Relaxed surfaces of IrNi2Ga3 (P-3m1)

Miller indices refer to the conventional cell with roughly a = 4.1 Å, c = 5.1 Å. A slab's termination, or an adsorbate's site, needn't be the most stable one. Unless it was free, the lattice is the bulk crystal's, which may come from another functional.

A (10-12) slab (15 Ga, 5 Ir and 10 Ni atoms), relaxed in r2SCAN:
30
Lattice="4.1428 0 0 0 8.8192 0 0 0 22.8603" pbc="T T F"
Ga 2.071 1.502 7.018
Ga 2.071 4.507 7.103
Ga 2.071 7.393 7.144
Ir 0 2.998 7.347
Ni 0 0.075 7.426
Ni 0 5.935 7.382
Ga 0 4.478 9.326
Ga 0 7.382 9.282
Ir 2.071 0.073 9.421
Ga 0 1.582 9.382
Ni 2.071 2.989 9.382
Ni 2.071 5.97 9.426
Ni 0 0.065 11.418
Ga 2.071 1.552 11.43
Ni 0 3.039 11.442
Ga 2.071 4.445 11.356
Ir 0 5.962 11.43
Ga 2.071 7.478 11.505
Ir 2.071 3.031 13.44
Ni 2.071 5.954 13.434
Ni 2.071 0.115 13.479
Ga 0 1.522 13.478
Ga 0 7.446 13.534
Ga 0 4.542 13.578
Ni 0 3.029 15.434
Ir 0 0.107 15.513
Ni 0 5.989 15.478
Ga 2.071 4.531 15.716
Ga 2.071 1.603 15.842
Ga 2.071 7.417 15.758

A (11-20) slab (15 Ga, 5 Ir and 10 Ni atoms), relaxed in r2SCAN:
30
Lattice="5.1273 0 0 0 7.1755 0 0 0 22.6056" pbc="T T F"
Ga 2.564 0 6.973
Ga 0.904 2.389 6.998
Ga 4.223 4.786 6.998
Ir 0 0 7.226
Ni 3.418 2.447 7.308
Ni 1.709 4.729 7.308
Ga 4.197 1.176 9.202
Ga 0.93 6 9.202
Ni 1.696 1.223 9.284
Ir 0 3.588 9.289
Ga 2.564 3.588 9.257
Ni 3.431 5.952 9.284
Ir 0 0 11.303
Ga 2.564 0 11.303
Ga 0.953 2.396 11.303
Ni 3.48 2.35 11.303
Ni 1.647 4.825 11.303
Ga 4.174 4.78 11.303
Ni 1.696 1.223 13.322
Ir 0 3.588 13.317
Ga 2.564 3.588 13.348
Ni 3.431 5.952 13.322
Ga 4.197 1.176 13.404
Ga 0.93 6 13.404
Ni 3.418 2.447 15.298
Ni 1.709 4.729 15.298
Ir 0 0 15.38
Ga 2.564 0 15.633
Ga 0.904 2.389 15.607
Ga 4.223 4.786 15.607

A (10-13) slab (42 Ga, 14 Ir and 28 Ni atoms), relaxed in r2SCAN:
84
Lattice="8.2856 0 0 2.0714 11.9222 0 0 0 25.1208" pbc="T T F"
Ga 8.372 1.404 7.212
Ga 8.374 4.226 7.402
Ga 4.231 4.033 7.568
Ni 2.041 2.819 7.735
Ni 6.417 2.827 7.74
Ga 4.231 6.995 8.018
Ga 8.374 6.996 8.023
Ir 2.175 5.509 8.086
Ir 6.293 5.514 8.094
Ga 4.217 9.739 8.524
Ga 8.374 9.76 8.548
Ni 2.153 8.325 8.562
Ni 6.311 8.319 8.566
Ga 6.228 0.645 8.877
Ga 2.224 0.667 8.889
Ni 2.14 11.209 9.017
Ni 6.298 11.061 9.067
Ir 4.242 2.142 9.383
Ir 8.356 2.177 9.636
Ga 2.142 3.712 9.879
Ga 6.292 3.703 9.895
Ni 4.225 5.09 10.04
Ni 8.364 5.052 10.1
Ga 2.113 6.565 10.272
Ga 6.276 6.559 10.281
Ni 4.177 8.019 10.599
Ni 8.334 8.015 10.611
Ga 2.113 9.432 10.679
Ga 6.267 9.396 10.708
Ir 4.2 10.917 10.966
Ir 8.335 10.931 11.048
Ga 4.197 0.452 11.269
Ga 8.334 0.428 11.357
Ni 2.166 1.813 11.441
Ni 6.266 1.817 11.549
Ga 4.176 3.262 11.726
Ga 8.309 3.3 11.871
Ni 2.09 4.769 12.102
Ni 6.186 4.752 12.117
Ga 4.142 6.154 12.245
Ga 8.29 6.136 12.276
Ir 2.071 7.649 12.56
Ir 6.214 7.649 12.56
Ga 4.139 9.162 12.845
Ga 8.286 9.144 12.876
Ni 2.053 10.529 13.019
Ni 6.242 10.546 13.004
Ga 2.048 0.077 13.25
Ga 6.181 0.114 13.395
Ni 4.091 1.56 13.572
Ni 8.191 1.563 13.68
Ga 2.023 2.948 13.764
Ga 6.16 2.925 13.852
Ir 4.093 4.367 14.073
Ir 8.228 4.382 14.155
Ga 2.03 5.867 14.442
Ga 6.161 5.902 14.412
Ni 4.094 7.284 14.51
Ni 8.251 7.28 14.522
Ga 2.03 8.733 14.848
Ga 6.152 8.739 14.84
Ni 4.064 10.246 15.021
Ni 8.203 10.209 15.081
Ga 6.137 11.595 15.225
Ga 10.286 11.587 15.242
Ir 2.001 1.2 15.485
Ir 6.115 1.234 15.738
Ni 2.003 4.089 16.103
Ni 6.13 4.237 16.054
Ga 4.129 2.731 16.244
Ga 8.133 2.709 16.232
Ga 4.055 5.539 16.573
Ga 8.211 5.559 16.597
Ni 1.99 6.973 16.559
Ni 6.117 6.979 16.555
Ir 1.968 9.79 17.035
Ir 6.135 9.784 17.027
Ga 4.055 8.302 17.098
Ga 8.197 8.303 17.103
Ni 3.94 0.549 17.381
Ni 8.316 0.558 17.385
Ga 8.197 11.266 17.553
Ga 4.054 11.072 17.718
Ga 1.985 1.972 17.909

A (10-10) slab (12 Ga, 4 Ir and 8 Ni atoms), relaxed in r2SCAN:
24
Lattice="4.1428 0 0 0 5.1273 0 0 0 27.4752" pbc="T T F"
Ga 0 0.538 7.189
Ni 0 3.138 7.506
Ga 2.071 2.167 8.008
Ir 2.071 4.741 8.36
Ni 0 1.43 9.566
Ga 0 3.959 9.685
Ga 2.071 0.699 10.642
Ni 2.071 3.189 10.844
Ga 0 2.435 11.973
Ir 0 5.004 12.004
Ni 2.071 1.482 12.984
Ga 2.071 4.036 13.148
Ga 0 1.091 14.327
Ni 0 3.646 14.491
Ir 2.071 0.123 15.471
Ga 2.071 2.693 15.503
Ni 0 1.938 16.631
Ga 0 4.428 16.833
Ga 2.071 1.169 17.791
Ni 2.071 3.697 17.909
Ir 0 0.387 19.115
Ga 0 2.961 19.467
Ni 2.071 1.99 19.969
Ga 2.071 4.589 20.286
